Relaxed surfaces of NbO2F6 (Immm)

Miller indices refer to the conventional cell with roughly a = 6.9 Å, b = 6.7 Å, c = 11.2 Å. A slab's termination, or an adsorbate's site, needn't be the most stable one. Unless it was free, the lattice is the bulk crystal's, which may come from another functional.

A (211) slab (48 F, 8 Nb and 16 O atoms), relaxed in r2SCAN+rVV10 with the first 26 atoms held:
72
Lattice="7.5344 0 0 1.6244 11.7258 0 0 0 26.5814" pbc="T T F"
F 4.194 2.685 11.007
O 6.47 9.815 11.04
F 5.768 7.647 11.219
F 1.586 2.104 11.546
F 7.855 5.966 11.947
F 3.672 0.423 12.274
F 2.317 11.261 12.442
Nb 3.153 2.317 12.53
F 5.246 5.385 12.486
O 4.595 9.981 12.453
F 2.704 4.105 12.795
O 5.46 9.306 12.761
F 7.377 10.524 13.015
F 4.83 2.495 13.567
O 6.747 3.714 13.82
F 1.968 8.915 13.786
F 2.355 1.758 14.139
O 7.612 3.038 14.128
F 6.961 7.634 14.095
Nb 1.519 10.703 14.052
F 6.91 0.87 14.307
F 4.352 7.053 14.635
F 3.087 10.915 15.035
F 6.438 5.372 15.362
O 5.737 3.205 15.541
F 8.012 10.334 15.575
F 4.786 10.653 5.979
F 1.494 0.837 6.857
F 4.246 1.175 7.258
O 4.632 5.872 7.49
Nb 4.57 11.633 7.55
F 8.296 8.781 7.884
F 3.09 10.117 7.939
F 2.414 3.378 8.074
O 4.332 5.028 8.218
F 5.682 10.316 8.407
O 2.226 4.843 8.748
F 2.877 7.442 8.662
F 6.834 6.232 9.235
Nb 2.002 9.041 9.24
F 2.488 0.423 9.301
F 8.722 10.64 9.781
O 2.035 4.778 9.891
F 4.475 5.499 10.086
F 3.514 9.294 10.423
F 6.7 3.996 10.649
F 8.585 8.123 10.554
O 5.625 10.509 10.73
Nb 6.292 5.782 10.988
Nb 5.915 7.238 15.594
O 6.582 2.511 15.851
F 5.507 9.023 15.932
F 3.622 4.896 16.028
F 1.158 3.726 16.158
F 7.731 7.52 16.495
O 2.637 8.242 16.69
F 3.485 2.379 16.801
F 0.56 0.87 17.281
Nb 2.671 3.978 17.341
F 5.373 6.788 17.347
O 2.446 8.176 17.833
F 1.795 5.578 17.919
F 6.525 2.704 18.174
O 7.874 7.991 18.364
F 2.258 9.641 18.507
F 1.582 2.903 18.643
F 3.911 4.239 18.697
Nb 7.637 1.386 19.031
O 7.574 7.147 19.091
F 6.336 0.118 19.323
F 1.554 0.457 19.724
F 7.421 2.367 20.602

A (310) slab (60 F, 10 Nb and 20 O atoms), relaxed in r2SCAN+rVV10 with the first 36 atoms held:
90
Lattice="11.4341 0 0 5.7171 10.3658 0 0 0 27.8528" pbc="T T F"
O 5.147 8.097 11.632
O 6.287 8.097 11.632
F 9.864 5.933 11.909
F 13.005 5.933 11.909
F 4.346 5.976 11.925
F 7.088 5.976 11.925
F 2.657 1.049 11.994
F 8.777 1.049 11.994
F 3.06 4.046 13.195
F 8.374 4.046 13.195
F 7.088 9.483 13.264
F 9.864 9.527 13.28
F 13.005 9.527 13.28
F 15.78 9.483 13.264
O 5.147 7.363 13.557
O 6.287 7.363 13.557
Nb 2.818 0.38 13.746
Nb 8.617 0.38 13.746
O 10.864 3.763 13.934
O 12.004 3.763 13.934
F 1.371 1.643 14.227
F 4.147 1.599 14.211
F 7.288 1.599 14.211
F 10.063 1.643 14.227
F 8.777 7.08 14.296
F 14.091 7.08 14.296
F 8.374 10.078 15.497
F 14.494 10.078 15.497
F 10.063 5.15 15.566
F 12.805 5.15 15.566
F 4.147 5.193 15.582
F 7.288 5.193 15.582
O 10.864 3.029 15.859
O 12.004 3.029 15.859
Nb 8.617 6.412 16.048
Nb 14.252 6.412 16.048
F 8.45 9.283 7.158
F 14.418 9.283 7.158
F 9.859 7.559 8.769
F 13.01 7.559 8.769
Nb 8.571 8.902 8.979
Nb 14.297 8.902 8.979
F 10.097 10.235 8.997
F 12.771 10.235 8.997
F 4.311 7.733 9.088
F 7.123 7.733 9.088
F 1.739 0.008 9.437
F 9.695 0.008 9.437
O 5.144 2.325 9.503
O 6.29 2.325 9.503
F 3.179 5.217 9.66
F 8.255 5.217 9.66
O 5.144 0.643 10.758
O 6.291 0.643 10.758
F 8.873 8.778 10.875
F 13.996 8.778 10.875
F 9.853 3.444 11.024
F 13.015 3.444 11.024
F 4.341 3.371 11.131
F 7.093 3.371 11.131
Nb 2.881 4.703 11.419
Nb 8.553 4.703 11.419
O 5.145 3.072 16.158
O 6.289 3.072 16.158
F 7.3 7.638 16.515
F 15.568 7.638 16.515
O 10.862 9.772 16.491
O 12.006 9.772 16.491
F 10.033 7.61 16.649
F 12.836 7.61 16.649
F 4.345 1.306 17.291
F 7.089 1.306 17.291
F 2.161 2.686 17.827
F 9.273 2.686 17.827
F 8.664 5.635 17.772
F 14.204 5.635 17.772
O 5.141 4.284 17.878
O 6.293 4.284 17.878
F 2.129 0.02 18.245
F 9.305 0.02 18.245
O 10.861 8.896 18.398
O 12.007 8.896 18.398
Nb 3.107 1.459 18.884
Nb 8.327 1.459 18.884
F 4.34 2.879 19.363
F 7.094 2.879 19.363
F 4.352 0.209 19.655
F 7.082 0.209 19.655
F 2.15 1.702 20.441
F 9.284 1.702 20.441

A (110) slab (36 F, 6 Nb and 12 O atoms), relaxed in r2SCAN+rVV10 with the first 18 atoms held:
54
Lattice="7.5344 0 0 -1.1418 7.4473 0 0 0 28.8473" pbc="T T F"
F 4.194 0.189 12.253
F -0.449 4.175 12.253
F 6.737 1.482 12.503
F 4.611 3.267 12.468
F 2.53 5.052 12.468
F 0.444 6.883 12.503
Nb 6.287 2.999 13.486
Nb 2.011 6.669 13.486
F 2.704 0.739 14.469
F 0.32 2.785 14.469
F 5.768 4.616 14.504
F 3.688 6.401 14.504
F 5.246 2.032 14.719
F 1.213 5.493 14.719
O 6.47 6.663 15.24
O 5.605 7.405 15.24
O 5.46 5.486 16.595
O 4.595 6.228 16.595
F 5.617 0.214 7.37
F -0.639 5.584 7.37
F 2.866 0.024 7.874
F -0.41 2.836 7.874
F 4.143 2.416 7.969
F 1.761 4.461 7.969
Nb 4.424 0.629 8.697
Nb -0.049 4.469 8.697
F 5.844 4.388 9.636
F 3.452 6.441 9.636
O 3.687 3.431 9.903
O 2.833 4.164 9.903
F 2.965 1.405 9.998
F 5.55 1.442 9.951
F 0.939 3.144 9.998
F 0.584 5.704 9.951
O 2.736 2.317 11.989
O 1.875 3.055 11.989
F 6.659 1.09 17.344
F 0.068 6.747 17.344
F 3.71 0.193 17.38
F 4.627 2.997 17.368
F -0.372 3.696 17.38
F 2.261 5.027 17.368
O 2.804 2.387 18.512
Nb 6.139 2.542 18.469
O 1.935 3.134 18.512
Nb 1.582 6.453 18.469
F 5.153 1.294 19.481
F 0.498 5.29 19.481
F 2.272 0.472 19.614
F 0.122 2.317 19.614
F 5.472 3.916 19.614
F 3.041 6.003 19.614
O 3.357 3.019 20.415
O 2.475 3.776 20.415
